Relaxed structures from a DFT study of one H2 molecule in amorphous Al2O3

They can include metastable forms, forms that only their symmetry keeps from distorting, and reference structures, such as a clean host or a free molecule. Many lattices were held, and may come from another functional. Learned potentials proposed many of the starting structures, and made any amorphous part.

A cell of the film with one added H2 (44 Al, 2 H and 66 O atoms), relaxed in r2SCAN+rVV10:
112
Lattice="10.6139 0.2019 -0.0812 0.2051 10.4397 0.0817 -0.0817 0.0798 10.5084" pbc="T T T"
Al 2.64 0.293 0.014
O 9.358 0.89 0.016
O 2.845 6.039 0.135
Al 6.609 8.232 0.24
O 5.627 1.767 0.269
O 0.578 4.611 0.355
O 4.893 7.866 0.378
Al 4.952 3.395 0.651
O 8.558 5.197 0.738
Al 1.161 6.31 0.697
Al 9.087 7.202 0.721
Al 0.124 1.613 0.797
O 5.492 5.142 0.927
Al 0.632 8.928 0.895
O 6.838 9.943 0.87
O 1.843 2.282 0.977
Al 4.217 6.458 1.152
Al 8.578 10.392 1.198
O 9.524 8.945 1.304
O 0.937 0.087 1.554
O 3.6 0.187 1.606
Al 5.352 0.556 1.583
O 9.802 3.011 1.602
O 7.371 7.312 1.713
O 1.723 7.801 1.662
Al 7.08 5.205 1.776
O 10.348 6.499 1.831
Al 10.343 4.733 2.032
O 4.271 3.148 2.34
O 6.954 3.414 2.332
Al 2.497 2.967 2.5
O 8.424 0.903 2.56
Al 2.281 0.108 2.791
Al 8.563 2.739 2.834
O 1.278 4.124 2.941
O 3.735 6.58 2.883
O 5.937 1.007 3.2
Al 2.208 7.512 3.266
Al 5.662 2.751 3.431
H 10.386 0.813 3.463
O 9.323 4.421 3.54
O 6.913 5.658 3.52
Al 7.213 7.489 3.511
O 2.371 1.628 3.655
H 0.158 1.159 3.865
O 2.507 9.158 3.883
O 5.599 7.977 4.094
Al 7.668 0.562 4.194
O 1.389 6.334 4.222
O 7.667 9.165 4.205
O 8.159 2.298 4.525
Al 4.408 6.786 4.52
Al 8.274 5.298 4.628
Al 1.091 4.567 4.701
O 8.576 7 4.725
O 2.658 3.848 5.138
O 5.32 2.817 5.167
Al 1.992 2.059 5.388
O 0.357 2.84 5.397
Al 9.051 8.561 5.371
Al 6.067 9.132 5.415
O 4.628 10.205 5.392
O 4.919 5.505 5.534
O 9.33 10.457 5.46
O 3.115 7.561 5.619
O 0.238 8.351 5.581
O 1.583 0.289 5.792
Al 9.278 2.845 5.785
Al 3.101 9.404 5.762
O 6.725 0.369 5.87
Al 1.336 6.998 5.893
Al 5.116 1.257 6.085
Al 4.144 3.904 6.074
O 8.383 4.386 6.165
O 0.479 5.4 6.184
Al 0.296 10.001 6.284
O 3.358 1.96 6.55
O 5.872 7.902 6.69
O 8.314 8.737 7.019
O 9.106 1.814 7.183
Al 5.21 6.216 7.199
Al 8.403 10.596 7.161
O 3.318 9.508 7.622
O 4.428 4.577 7.693
O 1.225 7.177 7.756
O 5.154 1.193 7.86
Al 8.064 4.786 7.876
Al 0.534 5.522 7.907
O 6.883 6.047 7.904
O 10.493 9.97 7.871
Al 3.39 0.843 8.036
Al 7.207 7.86 8.091
O 9.595 5.416 8.536
O 4.129 6.874 8.51
O 1.79 4.532 8.551
O 7.573 0.626 8.711
Al 0.77 8.531 8.795
Al 8.897 1.886 8.981
Al 4.29 8.61 8.999
O 6.089 9.008 8.989
O 8.084 3.507 9.122
Al 3.39 5.245 9.053
O 2.245 1.553 9.168
Al 5.876 0.493 9.308
O 10.503 2.824 9.581
O 4.261 10.332 9.746
Al 1.764 3.207 9.81
O 7.927 7.683 9.815
Al 9.505 4.353 10.031
O 1.697 9.447 10.025
O 3.536 3.765 10.114
O 0.084 7.526 10.154

A cell of the film with one added H2 (44 Al, 2 H and 66 O atoms), relaxed in r2SCAN+rVV10:
112
Lattice="10.6139 0.2019 -0.0812 0.2051 10.4397 0.0817 -0.0817 0.0798 10.5084" pbc="T T T"
Al 2.723 0.397 0.013
O 9.37 0.889 0.035
O 2.898 6.087 0.142
Al 6.665 8.245 0.247
O 5.644 1.765 0.272
O 0.652 4.607 0.359
O 4.95 7.878 0.386
Al 5.001 3.405 0.674
O 8.611 5.212 0.735
Al 1.216 6.341 0.697
Al 9.132 7.204 0.72
Al 0.138 1.573 0.854
O 5.538 5.153 0.938
O 6.878 9.95 0.9
O 1.895 2.183 0.967
Al 0.643 8.975 0.977
Al 4.271 6.474 1.168
Al 8.614 10.399 1.244
O 9.528 8.932 1.327
O 3.608 0.187 1.627
Al 5.37 0.553 1.595
O 9.858 3.031 1.611
O 7.408 7.301 1.714
O 1.769 7.834 1.677
O 0.812 0.089 1.782
Al 7.132 5.218 1.777
O 10.409 6.507 1.817
Al 10.408 4.745 2.032
O 7 3.42 2.309
O 4.317 3.13 2.354
Al 2.541 2.937 2.492
O 8.525 0.926 2.595
Al 2.279 0.093 2.825
Al 8.614 2.763 2.839
O 1.358 4.138 2.916
O 3.775 6.579 2.897
O 5.992 1.01 3.196
Al 2.249 7.506 3.276
Al 5.727 2.757 3.438
O 9.354 4.461 3.516
O 6.94 5.657 3.527
Al 7.247 7.491 3.511
O 2.385 1.623 3.659
O 2.579 9.138 3.909
O 5.64 7.975 4.106
Al 7.719 0.577 4.191
O 1.413 6.337 4.23
O 7.707 9.176 4.197
O 8.142 2.338 4.521
Al 4.447 6.786 4.537
Al 8.307 5.309 4.629
Al 1.118 4.566 4.69
O 8.607 7.01 4.724
O 0.336 2.832 5.223
O 5.356 2.828 5.167
O 2.664 3.845 5.186
Al 1.993 2.057 5.377
Al 9.086 8.574 5.355
Al 6.116 9.134 5.42
O 4.674 10.193 5.407
O 9.384 10.488 5.435
O 4.951 5.5 5.55
O 3.154 7.548 5.647
O 0.265 8.348 5.577
O 1.612 0.281 5.769
Al 9.301 2.85 5.757
Al 3.143 9.396 5.768
O 6.771 0.378 5.863
Al 1.374 7.002 5.907
Al 5.157 1.261 6.071
Al 4.171 3.898 6.089
O 8.44 4.405 6.167
O 0.546 5.394 6.215
Al 0.333 9.994 6.268
O 3.405 1.934 6.516
O 5.92 7.905 6.699
O 8.36 8.76 7.009
O 9.126 1.843 7.175
Al 5.26 6.211 7.211
Al 8.444 10.62 7.153
H 1.028 2.805 7.313
H 0.963 2.136 7.63
O 3.338 9.513 7.643
O 4.469 4.571 7.715
O 1.247 7.24 7.775
O 5.205 1.198 7.851
Al 8.123 4.793 7.882
Al 0.582 5.578 7.939
O 6.939 6.052 7.905
O 10.539 10.02 7.865
Al 3.447 0.854 8.02
Al 7.259 7.87 8.09
O 4.188 6.882 8.52
O 1.837 4.589 8.589
O 9.649 5.421 8.557
O 7.615 0.637 8.707
Al 0.818 8.611 8.836
Al 8.936 1.887 8.991
Al 4.354 8.617 9.007
O 6.144 9.024 8.995
O 8.136 3.514 9.132
Al 3.443 5.264 9.079
O 2.366 1.626 9.159
Al 5.921 0.508 9.307
O 10.548 2.807 9.621
Al 1.791 3.244 9.842
O 7.977 7.692 9.814
O 4.307 10.334 9.752
Al 9.557 4.346 10.046
O 1.648 9.616 10.113
O 3.557 3.801 10.177
O 0.149 7.572 10.168

A cell of the film with one added H2 (44 Al, 2 H and 66 O atoms), relaxed in r2SCAN+rVV10:
112
Lattice="10.3617 -0.0377 0.2703 -0.0327 10.7038 -0.0019 0.276 0.0016 10.5799" pbc="T T T"
Al 4.899 2.128 0.489
Al 5.363 5.02 0.491
O 2.334 10.07 0.537
O 5.192 0.341 0.628
O 3.981 3.873 0.667
O 9.819 9.763 0.743
Al 1.897 7.464 0.789
Al 7.887 6.026 0.887
O 9.519 5.289 0.995
Al 4.574 7.963 0.962
O 6.786 4.605 1.549
O 1.967 5.847 1.538
O 4.984 6.373 1.559
O 7.499 0.51 1.709
O 10.095 1.355 1.83
Al 2.27 4.056 1.76
O 0.376 7.7 1.767
Al 0.232 5.872 2.109
O 2.412 2.111 2.15
O 5.394 2.393 2.249
O 2.989 8.296 2.2
Al 2.718 10.087 2.179
Al 5.945 10.497 2.227
O 7.627 7.082 2.3
O 5.505 8.725 2.352
Al 10.146 9.267 2.449
Al 8.561 1.351 2.709
O 0.609 4.173 2.717
Al 0.941 1.425 2.797
O 4.103 0.243 2.916
Al 6.633 3.508 2.889
O 1.129 10.341 2.921
Al 5.947 6.982 2.999
Al 3.865 2.219 3.169
O 8.314 3.037 3.199
O 3.392 4.029 3.321
O 8.992 8.885 3.724
Al 3.169 7.87 3.923
O 9.732 6.088 3.991
Al 8.296 7.259 4.011
O 6.341 10.627 4.029
O 4.515 6.758 4.102
O 8.93 0.607 4.245
Al 9.77 3.596 4.173
O 0.397 2.154 4.319
O 7.023 6.003 4.331
Al 3.454 5.35 4.431
O 2.096 6.569 4.511
O 6.041 3.617 4.592
Al 4.694 10.655 4.643
O 3.259 9.398 4.796
Al 7.871 9.925 4.772
O 4.146 1.713 4.861
Al 0.46 6.26 5.133
O 7.077 8.342 5.213
H 7.31 1.824 5.501
Al 7.11 4.741 5.487
Al 9.952 0.844 5.744
O 8.748 4.045 5.654
Al 4.79 3.08 5.761
O 0.788 10.323 5.926
O 3.86 4.608 5.981
O 0.702 4.76 6.037
H 7.289 1.749 6.239
O 10.095 7.463 6.289
Al 2.501 9.985 6.299
O 5.117 10.082 6.332
O 8.562 10.443 6.455
Al 6.008 8.457 6.637
Al 0.259 8.865 6.871
O 6.248 4.903 7.002
O 2.945 0.802 7.098
O 10.352 2.037 7.146
O 5.276 2.358 7.288
Al 9.527 3.674 7.271
O 4.829 7.34 7.299
Al 4.499 5.62 7.413
O 2.042 8.688 7.392
Al 4.855 0.621 7.609
Al 1.544 4.803 7.574
Al 1.533 1.745 7.713
O 2.325 3.293 8.044
O 2.712 6.02 7.966
O 7.214 8.505 7.983
O 7.993 3.19 8.106
Al 8.157 10.122 8.157
Al 6.204 3.604 8.296
O 6.494 0.262 8.458
O 9.725 9.169 8.572
O 10.356 4.525 8.716
Al 2.725 7.646 8.693
O 4.674 4.516 8.866
O 4.095 10.185 8.878
O 1.238 0.909 9.274
Al 7.152 7.491 9.427
O 8.715 0.539 9.475
Al 8.053 2.162 9.556
Al 3.279 3.56 9.612
Al 2.87 0.371 9.787
O 1.256 7.658 9.772
Al 5.634 10.124 9.757
O 3.813 1.869 9.864
O 6.434 2.788 9.98
O 6.828 5.841 9.993
Al 10.066 8.436 10.146
O 8.675 7.4 10.304
O 3.633 7.564 10.271
O 6.048 8.542 10.319
O 9.478 2.619 10.467
Al 10.453 4.064 10.464
O 1.788 3.808 10.602
Al 10.095 0.791 10.667

A cell of the film with one added H2 (44 Al, 2 H and 66 O atoms), relaxed in r2SCAN+rVV10:
112
Lattice="10.3617 -0.0377 0.2703 -0.0327 10.7038 -0.0019 0.276 0.0016 10.5799" pbc="T T T"
Al 4.926 2.116 0.472
Al 5.445 4.968 0.534
O 2.34 10.084 0.536
O 5.202 0.332 0.63
O 4.026 3.866 0.633
O 9.842 9.763 0.731
Al 1.887 7.468 0.817
Al 7.929 6.016 0.902
O 9.557 5.286 0.996
Al 4.562 7.974 0.973
O 1.986 5.846 1.539
O 5.019 6.377 1.491
O 6.818 4.61 1.63
O 7.518 0.499 1.708
Al 2.295 4.052 1.74
O 10.118 1.339 1.825
O 0.39 7.701 1.798
O 2.433 2.105 2.118
Al 0.251 5.866 2.121
O 5.416 2.383 2.239
O 3.002 8.297 2.207
Al 2.729 10.085 2.176
Al 5.962 10.486 2.226
O 7.662 7.089 2.299
O 5.512 8.715 2.369
Al 10.171 9.278 2.44
Al 8.585 1.346 2.7
O 0.638 4.166 2.714
Al 0.969 1.427 2.787
O 4.112 0.236 2.911
Al 6.668 3.461 2.914
O 1.149 10.345 2.924
Al 5.979 6.952 2.965
Al 3.879 2.205 3.147
O 8.361 3.034 3.172
O 3.418 4.015 3.285
O 9.016 8.925 3.709
Al 3.215 7.859 3.936
O 9.75 6.092 3.992
O 4.526 6.702 4.007
Al 8.318 7.286 4.013
O 6.348 10.647 4.022
Al 9.799 3.577 4.166
O 8.923 0.66 4.268
O 0.44 2.146 4.315
O 7.05 6.002 4.332
Al 3.465 5.33 4.4
O 2.124 6.566 4.518
O 6.111 3.554 4.616
Al 4.701 10.658 4.639
O 4.141 1.706 4.843
O 3.273 9.392 4.81
Al 7.885 9.963 4.756
Al 0.481 6.266 5.126
O 7.147 8.357 5.167
Al 7.149 4.732 5.477
O 8.777 4.008 5.643
Al 4.823 3.045 5.744
Al 9.959 0.863 5.751
O 3.873 4.56 5.938
O 0.782 10.324 5.935
O 0.72 4.77 6.037
O 10.099 7.471 6.269
Al 2.497 9.967 6.307
O 5.173 10.09 6.31
Al 6.031 8.443 6.53
O 8.532 10.489 6.46
O 4.783 7.284 6.808
Al 0.235 8.871 6.864
O 6.288 4.904 6.99
O 2.973 0.783 7.091
O 10.383 2.043 7.142
O 5.364 2.313 7.24
Al 9.558 3.676 7.266
Al 4.522 5.613 7.308
O 2.006 8.697 7.429
Al 4.899 0.598 7.599
Al 1.578 4.804 7.565
Al 1.562 1.739 7.699
O 2.348 3.287 8.025
O 2.747 6.037 7.959
O 7.142 8.461 7.972
O 8.025 3.183 8.092
Al 8.129 10.119 8.153
Al 6.235 3.589 8.267
O 6.51 0.246 8.483
H 5.26 7.09 8.579
O 9.678 9.142 8.556
O 10.39 4.533 8.712
Al 2.605 7.629 8.735
O 4.683 4.474 8.776
O 4.119 10.162 8.867
H 5.307 6.587 9.142
O 1.264 0.9 9.258
Al 7.139 7.447 9.442
O 8.742 0.539 9.464
Al 8.088 2.165 9.545
Al 3.319 3.553 9.582
Al 2.896 0.362 9.771
O 3.848 1.857 9.834
O 1.188 7.608 9.806
Al 5.645 10.104 9.767
O 6.467 2.793 9.978
O 6.946 5.75 10.037
Al 10.031 8.443 10.143
O 8.661 7.409 10.319
O 3.584 7.626 10.274
O 6.072 8.539 10.357
O 9.515 2.619 10.458
Al 10.488 4.068 10.455
O 1.829 3.812 10.581
Al 10.123 0.792 10.653

A cell of the film with one added H2 (44 Al, 2 H and 66 O atoms), relaxed in r2SCAN+rVV10:
112
Lattice="10.3617 -0.0377 0.2703 -0.0327 10.7038 -0.0019 0.276 0.0016 10.5799" pbc="T T T"
O 1.479 3.804 0.037
Al 4.864 2.124 0.491
Al 5.326 5.024 0.505
O 2.288 10.073 0.546
O 5.143 0.336 0.645
O 3.946 3.876 0.668
O 9.78 9.77 0.745
Al 1.85 7.47 0.798
Al 7.846 6.036 0.903
O 9.479 5.298 1.012
Al 4.53 7.961 0.982
O 1.92 5.854 1.546
O 6.746 4.612 1.56
O 4.941 6.372 1.578
O 7.455 0.504 1.725
O 10.06 1.341 1.849
Al 2.23 4.064 1.769
O 0.332 7.711 1.777
Al 0.186 5.885 2.127
O 2.372 2.118 2.156
O 5.354 2.392 2.249
O 2.948 8.298 2.212
Al 2.679 10.087 2.186
Al 5.899 10.498 2.244
O 7.585 7.088 2.32
O 5.46 8.726 2.376
Al 10.103 9.279 2.453
Al 8.52 1.353 2.716
O 0.571 4.189 2.738
Al 0.911 1.419 2.81
O 4.056 0.246 2.928
Al 6.604 3.493 2.884
O 1.093 10.338 2.936
Al 5.907 6.98 3.016
Al 3.825 2.224 3.172
O 8.292 3.049 3.166
O 3.361 4.038 3.317
O 8.939 8.926 3.729
Al 3.133 7.877 3.937
O 9.689 6.12 4.007
Al 8.252 7.29 4.031
O 6.289 10.646 4.047
O 4.476 6.762 4.119
Al 9.729 3.572 4.17
O 8.864 0.661 4.279
O 0.378 2.154 4.329
Al 3.414 5.352 4.434
O 6.987 6.013 4.36
O 2.06 6.572 4.519
O 6.038 3.575 4.594
Al 4.644 10.667 4.658
O 3.211 9.406 4.811
Al 7.819 9.967 4.791
O 4.093 1.723 4.866
Al 0.424 6.279 5.137
O 7.059 8.362 5.237
Al 7.084 4.72 5.483
O 8.709 3.993 5.646
Al 9.9 0.878 5.769
Al 4.772 3.08 5.762
O 3.813 4.597 5.976
O 0.737 10.349 5.957
O 0.634 4.795 6.074
O 10.077 7.508 6.276
Al 2.459 10.002 6.311
O 5.075 10.079 6.343
O 8.473 10.528 6.476
Al 5.973 8.462 6.649
Al 0.236 8.886 6.895
O 6.182 4.854 6.977
O 2.915 0.81 7.116
O 10.325 2.062 7.159
O 5.288 2.324 7.258
Al 9.496 3.696 7.281
O 4.817 7.32 7.298
Al 4.463 5.605 7.409
O 2.009 8.702 7.408
H 8.66 6.406 7.474
Al 4.827 0.614 7.623
Al 1.509 4.81 7.596
Al 1.5 1.756 7.724
H 8.196 5.901 7.79
O 2.681 6.029 7.971
O 7.156 8.544 8.008
O 7.964 3.206 8.117
O 2.297 3.3 8.052
Al 8.1 10.154 8.172
Al 6.165 3.577 8.288
O 6.446 0.275 8.497
O 9.668 9.172 8.575
O 10.336 4.515 8.749
Al 2.685 7.65 8.708
O 4.638 4.496 8.855
O 4.053 10.171 8.889
O 1.202 0.915 9.283
Al 7.109 7.5 9.436
O 8.686 0.556 9.484
Al 8.025 2.177 9.567
Al 3.246 3.559 9.621
Al 2.832 0.369 9.792
O 1.21 7.663 9.777
Al 5.587 10.116 9.776
O 3.781 1.865 9.862
O 6.399 2.786 9.985
O 6.781 5.85 10.005
Al 10.019 8.444 10.153
O 8.629 7.411 10.323
O 3.589 7.566 10.286
O 6.004 8.538 10.344
O 9.44 2.624 10.498
Al 10.418 4.067 10.49
Al 10.061 0.799 10.677

A cell of the film with one added H2 (44 Al, 2 H and 66 O atoms), relaxed in r2SCAN+rVV10:
112
Lattice="10.4265 -0.0272 -0.0919 -0.0272 10.315 0.1834 -0.0919 0.1834 10.7896" pbc="T T T"
Al 0.576 5.842 0.118
O 4.776 5.806 0.148
O 0.584 2.122 0.193
Al 2.796 9.809 0.202
O 9.094 9.278 0.43
O 4.369 0.381 0.468
Al 10.085 0.539 0.648
O 8.747 1.76 0.724
O 2.132 5.553 0.945
Al 9.796 3.279 1.023
O 1.131 9.77 0.952
Al 6.994 4.533 1.145
Al 0.073 8.214 1.058
O 9.672 6.562 1.178
Al 7.331 9.253 1.212
Al 2.069 2.692 1.298
O 5.697 8.498 1.324
O 6.063 3.04 1.559
O 8.405 3.866 1.92
Al 7.58 2.131 2.008
O 6.904 0.358 2.121
O 6.876 5.97 2.14
O 0.694 3.5 2.28
O 2.077 1.263 2.368
Al 8.469 6.766 2.446
O 3.217 9.201 2.396
Al 4.925 10.065 2.371
O 10.028 0.145 2.504
O 3.28 3.717 2.506
Al 2.785 5.409 2.523
O 8.115 8.489 2.66
Al 4.827 2.978 2.814
O 0.808 8.07 2.814
Al 1.363 9.852 2.827
O 4.105 6.497 2.994
O 4.517 1.31 3.308
Al 5.691 5.905 3.461
Al 8.387 10.26 3.459
O 8.239 1.846 3.641
Al 3.693 8.107 3.707
O 1.58 5.503 3.815
O 5.562 4.159 3.92
O 9.323 6.277 3.918
Al 2.825 1.241 3.973
Al 1.116 3.768 3.995
O 5.177 9.02 3.974
Al 0.558 6.938 4.163
O 6.695 6.855 4.538
O 1.972 10.012 4.571
O 2.308 2.678 4.867
Al 8.71 2.984 4.947
O 7.728 9.769 5.045
O 10.336 3.513 5.093
Al 6.44 8.538 5.093
Al 8.187 6.143 5.237
O 2.95 7.528 5.201
H 5.531 0.881 5.346
O 7.728 4.465 5.345
Al 5.963 4.314 5.685
O 0.49 7.738 5.732
O 4.82 5.546 5.959
Al 1.934 8.866 6.007
H 5.467 0.749 6.078
Al 8.316 0.246 6.35
O 8.316 1.983 6.296
Al 3.318 6.19 6.433
O 8.328 7.393 6.4
Al 1.801 2.807 6.659
O 2.074 4.92 6.654
O 5.96 8.405 6.793
O 3.334 9.625 6.816
O 1.438 1.04 6.931
O 5.987 3.144 6.941
O 9.731 9.744 6.968
Al 9.845 7.89 7.236
O 3.401 2.388 7.506
Al 3.09 0.653 7.785
Al 7.281 2.232 7.84
Al 7.162 7.532 7.836
Al 4.545 8.694 7.831
O 7.437 0.415 7.878
O 3.395 7.273 7.887
Al 0.933 5.046 7.981
O 7.065 5.761 8.032
O 9.851 5.926 7.987
O 1.089 8.53 7.988
O 0.758 3.305 8.117
Al 4.752 3.178 8.221
Al 0.571 10.316 8.274
O 8.526 3.223 8.687
O 8.507 8.283 8.722
O 4.588 10.246 8.752
O 4.425 4.741 8.866
Al 8.497 5.011 8.983
O 2.082 0.247 9.224
O 9.817 0.734 9.162
O 5.895 2.267 9.21
Al 10.129 2.559 9.231
Al 2.081 7.619 9.197
O 5.712 7.631 9.226
O 1.838 5.765 9.34
Al 5.785 5.763 9.363
Al 8.293 9.902 9.429
Al 5.428 0.732 9.891
O 9.893 4.586 10.344
Al 3.234 4.985 10.33
O 7.194 5.142 10.304
O 0.702 7.702 10.393
O 3.245 8.368 10.399
O 6.86 10.187 10.447
O 2.959 3.336 10.727
Al 4.832 7.759 10.856

A cell of the film with one added H2 (44 Al, 2 H and 66 O atoms), relaxed in r2SCAN+rVV10:
112
Lattice="10.4265 -0.0272 -0.0919 -0.0272 10.315 0.1834 -0.0919 0.1834 10.7896" pbc="T T T"
Al 0.577 5.838 0.12
O 4.786 5.794 0.148
O 0.584 2.127 0.199
Al 2.815 9.79 0.242
O 9.09 9.262 0.42
O 4.385 0.395 0.473
Al 10.076 0.535 0.613
O 8.74 1.764 0.71
O 2.132 5.547 0.946
O 1.127 9.77 0.947
Al 9.791 3.278 1.026
Al 6.983 4.544 1.137
Al 0.075 8.213 1.055
O 9.677 6.561 1.181
Al 7.335 9.253 1.203
Al 2.061 2.693 1.31
O 5.707 8.495 1.317
O 6.05 3.05 1.549
O 8.394 3.872 1.907
Al 7.568 2.14 1.99
O 6.897 0.361 2.109
O 6.874 5.982 2.134
O 0.684 3.499 2.29
O 3.222 9.207 2.346
O 2.071 1.263 2.385
Al 8.466 6.776 2.442
Al 4.937 10.077 2.369
O 10.013 0.142 2.473
O 3.264 3.718 2.525
Al 2.782 5.416 2.528
O 8.109 8.498 2.662
Al 4.82 2.986 2.811
O 0.814 8.073 2.816
Al 1.357 9.858 2.816
O 4.093 6.519 2.989
O 4.524 1.322 3.328
Al 5.683 5.928 3.448
Al 8.372 10.271 3.451
O 8.213 1.862 3.626
Al 3.663 8.136 3.702
O 1.578 5.515 3.818
O 5.544 4.183 3.904
O 9.31 6.293 3.918
Al 2.836 1.238 3.982
Al 1.103 3.784 4.005
O 5.158 9.036 3.971
Al 0.548 6.942 4.165
H 10.266 1.004 4.496
O 6.681 6.868 4.539
O 2.04 9.965 4.551
O 2.27 2.662 4.885
Al 8.698 2.996 4.937
O 7.709 9.787 5.046
O 10.294 3.606 5.077
Al 6.424 8.552 5.085
Al 8.172 6.144 5.232
O 2.971 7.514 5.212
H 0.074 0.881 5.283
O 7.704 4.468 5.337
Al 5.95 4.294 5.667
O 0.498 7.75 5.732
O 4.827 5.525 5.992
Al 1.964 8.844 6.02
Al 8.333 0.249 6.345
O 8.324 1.987 6.29
Al 3.328 6.181 6.443
O 8.337 7.388 6.399
Al 1.823 2.804 6.687
O 2.087 4.907 6.663
O 5.966 8.41 6.789
O 3.358 9.636 6.814
O 5.966 3.083 6.891
O 1.439 1.029 6.958
O 9.723 9.73 7.025
Al 9.851 7.875 7.247
O 3.402 2.375 7.525
Al 3.102 0.64 7.807
Al 7.282 2.224 7.825
Al 7.164 7.523 7.827
Al 4.56 8.695 7.837
O 7.442 0.41 7.867
O 3.403 7.276 7.888
Al 0.938 5.044 7.982
O 7.065 5.75 8.022
O 9.859 5.929 7.989
O 1.108 8.52 7.988
O 0.758 3.303 8.121
Al 4.764 3.173 8.204
Al 0.583 10.3 8.311
O 8.523 3.224 8.676
O 8.498 8.259 8.735
O 4.596 10.239 8.768
O 4.43 4.728 8.864
Al 8.497 5.011 8.979
O 2.096 0.227 9.247
O 9.821 0.733 9.191
O 5.907 2.272 9.198
Al 10.123 2.57 9.24
Al 2.094 7.614 9.205
O 5.713 7.623 9.22
O 1.848 5.758 9.341
Al 5.787 5.758 9.354
Al 8.29 9.89 9.416
Al 5.437 0.742 9.894
O 9.895 4.582 10.339
Al 3.239 4.974 10.334
O 7.199 5.149 10.298
O 0.707 7.697 10.393
O 3.255 8.354 10.408
O 6.868 10.195 10.441
O 2.962 3.331 10.746
Al 4.843 7.749 10.857

A cell of the film with one added H2 (44 Al, 2 H and 66 O atoms), relaxed in r2SCAN+rVV10:
112
Lattice="10.4265 -0.0272 -0.0919 -0.0272 10.315 0.1834 -0.0919 0.1834 10.7896" pbc="T T T"
O 4.805 5.797 0.121
Al 0.595 5.854 0.116
O 0.589 2.125 0.167
Al 2.79 9.796 0.188
O 9.102 9.289 0.425
O 4.359 0.366 0.463
Al 10.091 0.549 0.647
O 8.752 1.77 0.695
O 2.155 5.565 0.927
O 1.133 9.775 0.945
Al 9.806 3.291 0.99
Al 0.079 8.221 1.048
Al 7.014 4.588 1.124
O 9.692 6.568 1.187
Al 7.336 9.251 1.201
Al 2.076 2.692 1.277
O 5.7 8.497 1.307
O 6.074 3.076 1.502
O 8.414 3.881 1.883
Al 7.582 2.156 1.971
O 6.907 0.373 2.089
O 6.891 5.991 2.155
O 0.7 3.506 2.252
O 2.086 1.266 2.352
Al 8.483 6.782 2.45
O 3.217 9.197 2.389
Al 4.925 10.068 2.363
O 10.03 0.165 2.497
O 3.283 3.716 2.486
Al 2.797 5.409 2.507
O 8.116 8.504 2.659
Al 4.835 2.978 2.763
O 0.801 8.08 2.809
Al 1.368 9.857 2.82
O 4.116 6.493 2.98
O 4.532 1.318 3.293
Al 8.38 10.29 3.438
Al 5.699 5.906 3.458
O 8.23 1.872 3.612
Al 3.708 8.104 3.691
O 1.583 5.505 3.791
O 5.569 4.152 3.874
O 9.314 6.277 3.928
Al 2.839 1.244 3.956
Al 1.119 3.769 3.971
O 5.186 9.027 3.953
Al 0.555 6.933 4.147
O 6.683 6.857 4.548
O 1.978 10.017 4.555
O 2.306 2.679 4.847
Al 8.712 2.99 4.929
O 7.71 9.809 5.022
O 10.334 3.524 5.064
Al 6.453 8.551 5.067
O 2.985 7.522 5.189
O 7.714 4.457 5.347
Al 8.17 6.143 5.25
Al 5.945 4.247 5.634
O 0.521 7.73 5.714
O 4.83 5.493 5.961
Al 1.957 8.864 5.982
Al 8.345 0.24 6.325
O 8.345 1.978 6.28
Al 3.335 6.175 6.417
O 8.345 7.439 6.364
Al 1.802 2.8 6.637
O 2.084 4.916 6.628
O 5.941 3.014 6.84
O 5.972 8.433 6.765
O 3.361 9.642 6.767
O 1.44 1.034 6.911
O 9.76 9.739 6.925
Al 9.873 7.888 7.204
O 3.382 2.38 7.494
O 7.456 0.388 7.848
Al 3.093 0.642 7.766
Al 7.282 2.193 7.802
Al 7.189 7.599 7.815
Al 4.548 8.684 7.79
O 9.881 5.944 7.946
O 3.398 7.274 7.859
Al 0.955 5.049 7.959
O 7.128 5.847 8.007
O 1.11 8.531 7.967
O 0.764 3.31 8.092
Al 4.739 3.163 8.187
Al 0.578 10.308 8.25
H 6.546 4.174 8.466
O 8.541 3.227 8.672
O 8.549 8.298 8.708
O 4.403 4.753 8.829
O 4.552 10.184 8.756
Al 8.551 5.064 8.978
O 9.823 0.731 9.13
O 5.832 2.147 9.148
H 6.508 3.838 9.128
O 2.079 0.238 9.21
Al 10.141 2.546 9.198
Al 2.088 7.62 9.182
O 5.708 7.649 9.196
O 1.845 5.771 9.325
Al 5.805 5.79 9.327
Al 8.312 9.904 9.42
Al 5.405 0.651 9.881
O 9.915 4.609 10.322
Al 3.245 4.987 10.303
O 7.277 5.327 10.329
O 0.702 7.71 10.378
O 3.239 8.348 10.404
O 6.867 10.158 10.423
O 2.967 3.341 10.71
Al 4.84 7.756 10.837
